Relaxed structures: Fe(110) on Mo2C(111) (ζ-Fe2N structure)

The metal film is strained to fit the substrate, and the learned potential PET-MAD placed it. DFT then relaxed the substrate's upper half and the film's two nearest planes, with the rest of the film rigid.

The substrate's slab alone (24 C and 48 Mo atoms), relaxed in r2SCAN+rVV10:
72
Lattice="-3.1715 6.9775 0 -10.868 -6.9775 0 0 0 26.2785" pbc="T T F"
Mo -11.291 0.836 5.5
Mo -4.271 0.836 5.5
C -8.293 -1.649 6.086
Mo -8.486 0.463 6.064
Mo -1.466 0.463 6.064
C -9.851 2.102 6.063
C -2.832 2.102 6.063
C -4.445 5.329 6.086
Mo -13.281 -1.49 6.278
Mo -6.261 -1.49 6.278
Mo -10.319 -1.716 6.608
Mo -3.3 -1.716 6.608
C -10.26 -3.76 6.891
Mo -8.18 -3.595 6.91
C -6.412 3.217 6.891
Mo -4.332 3.382 6.91
C -11.796 -0.235 7.039
C -4.777 -0.235 7.039
Mo -8.456 3.144 7.264
Mo -1.437 3.144 7.264
Mo -10.14 -5.774 7.472
Mo -6.292 1.204 7.472
Mo -10.313 0.91 8.03
Mo -3.293 0.91 8.03
Mo -8.18 -0.946 8.271
Mo -4.332 6.031 8.271
Mo -12.301 -1.238 8.809
Mo -5.282 -1.238 8.809
Mo -10.09 -3.168 9.06
Mo -6.242 3.809 9.06
C -10.583 -6.785 9.286
C -12.168 -3.296 9.286
C -5.149 -3.296 9.286
C -6.734 0.193 9.286
Mo -7.227 -3.429 9.51
Mo -3.379 3.549 9.51
Mo -8.13 1.666 9.888
Mo -1.111 1.666 9.888
C -8.68 -2.022 10.085
C -10.227 1.529 10.081
C -3.207 1.529 10.081
C -4.832 4.955 10.085
Mo -9.148 -5.609 10.323
Mo -5.3 1.369 10.323
Mo -10.092 -0.533 10.543
Mo -3.073 -0.533 10.543
Mo -7.218 -0.852 11.07
Mo -3.37 6.125 11.07
Mo -12.102 -2.685 11.32
Mo -5.082 -2.685 11.321
Mo -9.106 -2.999 11.904
Mo -5.258 3.979 11.904
Mo -10.103 2.051 12.103
Mo -3.083 2.051 12.103
C -10.619 -1.545 12.304
C -3.599 -1.545 12.304
Mo -11.063 -5.168 12.451
C -8.977 -5.007 12.481
Mo -7.214 1.809 12.451
C -5.129 1.971 12.481
Mo -12.096 -0.072 12.75
Mo -5.076 -0.072 12.75
Mo -9.135 -0.298 13.08
Mo -2.115 -0.299 13.08
Mo -6.913 -2.247 13.291
C -7.105 -0.141 13.262
C -8.704 3.109 13.29
C -1.684 3.109 13.29
Mo -3.065 4.731 13.291
C -3.257 6.837 13.262
Mo -11.112 -2.607 13.855
Mo -4.092 -2.607 13.855

The strained film alone (68 Fe atoms), relaxed in r2SCAN+rVV10:
68
Lattice="-3.1715 6.9775 0 -10.868 -6.9775 0 0 0 26.2785" pbc="T T F"
Fe -10.802 -4.562 15.997
Fe -6.859 -4.151 15.997
Fe -9.071 -2.92 15.997
Fe -5.128 -2.51 15.997
Fe -11.282 -1.689 15.997
Fe -7.34 -1.278 15.997
Fe -3.397 -0.868 15.997
Fe -13.494 -0.457 15.997
Fe -9.551 -0.047 15.997
Fe -5.608 0.363 15.997
Fe -1.666 0.774 15.997
Fe -11.762 1.184 15.997
Fe -7.82 1.595 15.997
Fe -3.877 2.005 15.997
Fe -6.088 3.237 15.997
Fe -2.146 3.647 15.997
Fe -4.357 4.878 15.997
Fe -10.562 -6.001 17.972
Fe -8.831 -4.359 17.972
Fe -11.042 -3.128 17.972
Fe -7.099 -2.718 17.972
Fe -9.311 -1.486 17.972
Fe -5.368 -1.076 17.972
Fe -1.425 -0.666 17.972
Fe -11.522 -0.255 17.972
Fe -7.58 0.155 17.972
Fe -3.637 0.566 17.972
Fe -9.791 1.387 17.972
Fe -5.848 1.797 17.972
Fe -1.905 2.208 17.972
Fe -8.06 3.028 17.972
Fe -4.117 3.439 17.972
Fe -6.328 4.67 17.972
Fe -2.386 5.081 17.972
Fe -10.817 -4.569 19.989
Fe -6.875 -4.158 19.989
Fe -9.086 -2.927 19.989
Fe -5.143 -2.517 19.989
Fe -11.297 -1.696 19.989
Fe -7.354 -1.285 19.989
Fe -3.412 -0.875 19.989
Fe -13.509 -0.464 19.989
Fe -9.566 -0.054 19.989
Fe -5.623 0.356 19.989
Fe -1.681 0.767 19.989
Fe -11.777 1.177 19.989
Fe -7.835 1.588 19.989
Fe -3.892 1.998 19.989
Fe -6.103 3.23 19.989
Fe -2.161 3.64 19.989
Fe -4.372 4.871 19.989
Fe -10.577 -6.005 22.007
Fe -8.846 -4.364 22.007
Fe -11.057 -3.132 22.007
Fe -7.114 -2.722 22.007
Fe -9.326 -1.49 22.007
Fe -5.383 -1.08 22.007
Fe -1.44 -0.67 22.007
Fe -11.537 -0.259 22.007
Fe -7.595 0.151 22.007
Fe -3.652 0.562 22.007
Fe -9.806 1.383 22.007
Fe -5.863 1.793 22.007
Fe -1.921 2.203 22.007
Fe -8.075 3.024 22.007
Fe -4.132 3.435 22.007
Fe -6.343 4.666 22.007
Fe -2.401 5.077 22.007
